Relaxed surfaces of SnB3O6 (Pa-3)

Miller indices refer to the conventional cell with roughly a = 10.6 Å. A slab's termination, or an adsorbate's site, needn't be the most stable one. Unless it was free, the lattice is the bulk crystal's, which may come from another functional.

A (111) slab (48 B, 96 O and 16 Sn atoms), relaxed in r2SCAN with the first 44 atoms held:
160
Lattice="14.8756 0 0 7.4378 12.8827 0 0 0 26.399" pbc="T T F"
O 2.805 1.036 10.978
O 12.576 1.911 10.978
O 6.932 9.936 10.978
Sn 0 0 11.55
O 5.071 1.289 11.693
O 11.224 3.747 11.693
O 6.018 7.847 11.693
B 12.451 1.325 12.231
B 2.36 1.438 12.231
B 7.503 10.12 12.231
O 8.603 1.407 12.446
O 4.355 4.729 12.446
O 9.356 6.747 12.446
O 13.188 0.24 12.539
O 1.052 1.342 12.539
O 8.074 11.301 12.539
B 4.643 1.689 12.942
B 11.092 3.176 12.942
B 6.579 8.018 12.942
O 3.281 1.816 13.186
O 11.662 1.933 13.186
O 18.089 6.655 13.213
O 11.595 6.772 13.213
O 7.371 9.133 13.186
O 14.943 12.338 13.213
B 8.297 0.571 13.457
B 3.784 5.412 13.457
B 10.233 6.9 13.457
O 13.824 7.247 13.86
O 16.563 8.348 13.86
O 14.24 10.17 13.86
O 5.52 1.842 13.953
O 10.521 3.86 13.953
O 6.273 7.181 13.953
B 12.515 7.151 14.168
B 17.301 7.263 14.168
B 14.811 11.351 14.168
O 8.857 0.742 14.706
O 3.652 4.841 14.706
O 9.804 7.3 14.706
Sn 14.876 8.588 14.849
O 17.175 6.677 15.421
O 12.071 7.553 15.421
O 15.381 11.535 15.421
O 14.193 3.904 7.441
O 19.274 10.339 7.441
O 11.16 11.522 7.441
O 14.092 1.546 7.773
O 21.367 11.431 7.773
O 9.168 12.789 7.773
B 14.541 2.763 8.12
B 14.422 5.09 8.097
B 18.133 9.945 8.097
B 12.072 10.731 8.097
B 20.088 11.212 8.12
B 9.997 11.791 8.12
O 13.469 6.07 8.152
O 17.76 8.63 8.152
O 13.397 11.066 8.152
Sn 0 0 8.708
O 15.59 5.2 8.857
O 11.584 9.664 8.857
O 17.453 10.901 8.857
O 15.402 2.86 9.225
O 9.652 10.996 9.225
O 19.573 11.909 9.225
O 6.993 2.989 9.472
B 8.355 3.256 9.524
B 6.08 4.019 9.524
B 15.988 4.068 9.541
O 8.791 4.562 9.472
O 6.53 5.332 9.472
B 7.879 5.608 9.524
B 10.405 9.886 9.541
B 18.234 11.812 9.541
O 4.594 0.223 9.656
O 9.221 2.243 9.682
O 4.77 3.776 9.682
O 12.386 3.867 9.656
O 8.322 6.864 9.682
O 5.334 8.793 9.656
Sn 12.388 5.839 9.784
Sn 18.501 7.809 9.784
Sn 13.738 12.118 9.784
O 16.914 4.1 10.531
O 9.97 9.067 10.531
O 17.743 12.598 10.531
Sn 8.59 0.628 10.622
Sn 3.687 5.13 10.622
Sn 10.037 7.125 10.622
B 4.151 0.877 10.742
B 12.041 3.157 10.742
B 6.121 8.849 10.742
O 13.831 6.061 11.093
O 17.587 8.947 11.093
O 13.209 10.757 11.093
B 14.348 7.303 11.234
O 15.715 7.493 11.234
O 13.508 8.409 11.234
B 16.253 8.774 11.234
B 14.026 9.688 11.234
O 15.404 9.863 11.234
O 1.368 0.179 15.165
O 14.037 1.095 15.165
B 15.403 1.286 15.165
O 6.909 11.609 15.165
B 8.288 11.783 15.165
B 20.936 12.697 15.165
O 15.921 2.528 15.305
O 9.104 10.714 15.305
O 19.602 12.524 15.305
B 17.711 5.432 15.657
B 10.724 7.712 15.657
B 16.192 12.622 15.657
Sn 4.838 1.463 15.777
Sn 11.189 3.458 15.777
Sn 6.286 7.961 15.777
O 12.837 4.488 15.868
O 19.446 8.873 15.868
O 12.344 12.404 15.868
Sn 11.25 0.779 16.615
Sn 2.488 2.75 16.615
Sn 8.575 9.353 16.615
O 6.553 1.724 16.717
O 17.365 4.721 16.743
O 10.106 4.813 16.717
O 5.655 6.345 16.717
O 10.282 8.366 16.743
O 16.98 12.678 16.743
B 6.997 2.981 16.875
O 8.346 3.256 16.926
O 6.085 4.027 16.926
B 13.764 4.52 16.858
B 8.796 4.569 16.875
B 6.521 5.333 16.875
O 7.883 5.6 16.926
B 18.955 9.659 16.858
B 11.909 11.586 16.858
O 14.349 5.728 17.174
O 17.616 9.562 17.174
O 12.662 10.475 17.174
O 14.162 3.388 17.542
O 19.736 10.57 17.542
O 10.729 11.807 17.542
Sn 14.876 8.588 17.691
O 16.282 2.519 18.247
O 8.916 10.406 18.247
O 19.429 12.841 18.247
B 15.33 3.499 18.302
B 15.21 5.826 18.279
B 12.316 9.68 18.279
B 17.101 10.259 18.279
B 10.241 10.74 18.302
B 19.056 11.526 18.302
O 15.659 7.043 18.626
O 13.145 8.682 18.626
O 15.822 10.04 18.626
O 15.559 4.684 18.958
O 11.153 9.949 18.958
O 17.915 11.132 18.958
